Relaxed structures: Fm-3m ScS(100) on Fm-3m HoAs(100)

5 cells of ScS(100) on 4 of HoAs(100), with [031] along [011]; the film is strained by −1.0% and −1.0% in the plane and +0.5% along its normal. The learned potential PET-MAD placed the film on the substrate, for up to three pairs of terminations. DFT then relaxed up to 6 Å on each side of the interface, with the rest of the substrate held and the rest of the film rigid, and the same atoms of each slab alone.

The interface (16 As, 16 Ho, 25 S and 25 Sc atoms), relaxed in r2SCAN+rVV10:
82
Lattice="8.1507 0 0 0 8.1507 0 0 0 35.84" pbc="T T F"
As 4.074 0.005 6.755
As 8.15 0.005 6.755
As 4.074 4.081 6.755
As 8.15 4.081 6.755
Ho 2.035 2.044 6.898
Ho 6.11 2.044 6.898
Ho 2.035 6.12 6.898
Ho 6.11 6.12 6.898
Ho -0.001 0.004 9.701
Ho 4.075 0.004 9.701
As 2.035 2.042 9.73
As 6.111 2.042 9.73
Ho -0.001 4.079 9.701
Ho 4.075 4.079 9.701
As 2.035 6.117 9.73
As 6.111 6.117 9.73
As 0.003 0.004 12.575
As 4.075 0.003 12.6
Ho 2.047 2.022 12.583
Ho 6.095 2.043 12.573
As 0.003 4.084 12.561
As 4.074 4.083 12.588
Ho 2.059 6.119 12.591
Ho 6.106 6.136 12.588
Ho 0.054 4.056 15.278
Ho 8.134 8.142 15.332
Ho 4.051 0.028 15.439
Ho 4.141 4.11 15.37
As 6.097 2.086 15.513
As 2.008 1.989 15.575
As 2.081 6.067 15.571
As 6.154 6.169 15.584
S 3.491 0.029 18.397
Sc 2.55 5.79 18.393
S 4.977 4.867 18.474
S 0.162 6.609 18.523
Sc 5.893 7.277 18.513
Sc 1.082 0.944 18.608
S 6.736 1.638 18.645
Sc 4.271 2.435 18.608
S 1.758 3.372 18.574
Sc 7.413 4.128 18.743
Sc 3.437 0.048 21.064
Sc 1.774 3.322 21.138
Sc 5.035 4.918 21.099
S 2.601 5.765 21.121
Sc 0.157 6.584 21.116
S 5.862 7.366 21.147
S 0.998 0.865 21.181
Sc 6.7 1.662 21.172
S 4.233 2.482 21.172
S 7.486 4.13 21.228
S 3.42 0.047 23.778
Sc 0.975 0.862 23.778
S 6.68 1.677 23.778
Sc 4.235 2.492 23.778
S 1.79 3.307 23.778
Sc 7.495 4.122 23.778
S 5.05 4.937 23.778
Sc 2.605 5.753 23.778
S 0.16 6.568 23.778
Sc 5.865 7.383 23.778
S 0.973 0.857 26.324
S 4.233 2.487 26.324
S 7.494 4.117 26.324
S 2.603 5.747 26.324
S 5.864 7.377 26.324
Sc 3.42 0.042 26.413
Sc 6.681 1.672 26.413
Sc 1.79 3.302 26.413
Sc 5.05 4.932 26.413
Sc 0.16 6.562 26.413
Sc 0.975 0.857 28.789
Sc 4.236 2.487 28.789
Sc 7.496 4.118 28.789
Sc 2.606 5.748 28.789
Sc 5.866 7.378 28.789
S 3.42 0.042 29.11
S 6.68 1.672 29.11
S 1.79 3.302 29.11
S 5.05 4.932 29.11
S 0.16 6.562 29.11

The strained slab of Fm-3m ScS(100) alone (25 S and 25 Sc atoms), relaxed in r2SCAN+rVV10:
50
Lattice="8.1507 0 0 0 8.1507 0 0 0 24" pbc="T T F"
S 3.428 0.052 6.628
S 6.688 1.682 6.629
S 1.798 3.312 6.629
S 5.058 4.942 6.628
S 0.168 6.572 6.629
Sc 0.983 0.867 6.972
Sc 4.243 2.497 6.971
Sc 7.503 4.127 6.971
Sc 2.613 5.757 6.971
Sc 5.873 7.387 6.971
Sc 3.428 0.052 9.312
Sc 6.688 1.682 9.312
Sc 1.797 3.312 9.312
Sc 5.058 4.942 9.312
Sc 0.168 6.573 9.312
S 0.983 0.867 9.444
S 4.243 2.497 9.444
S 7.503 4.128 9.444
S 2.613 5.758 9.444
S 5.873 7.388 9.444
S 3.428 0.055 12.005
Sc 0.983 0.87 12.005
S 6.688 1.685 12.005
Sc 4.243 2.5 12.005
S 1.798 3.316 12.005
Sc 7.503 4.131 12.005
S 5.058 4.946 12.005
Sc 2.613 5.761 12.005
S 0.168 6.576 12.005
Sc 5.873 7.391 12.005
Sc 3.428 0.05 14.639
S 0.981 0.865 14.551
Sc 6.689 1.68 14.639
S 4.241 2.495 14.551
Sc 1.798 3.31 14.639
S 7.502 4.125 14.551
Sc 5.058 4.94 14.639
S 2.611 5.755 14.551
Sc 0.168 6.57 14.639
S 5.872 7.385 14.551
Sc 0.983 0.865 17.016
Sc 4.244 2.496 17.016
Sc 7.504 4.126 17.016
Sc 2.614 5.756 17.016
Sc 5.874 7.386 17.016
S 3.428 0.05 17.337
S 6.688 1.68 17.337
S 1.798 3.31 17.337
S 5.058 4.941 17.337
S 0.168 6.571 17.337
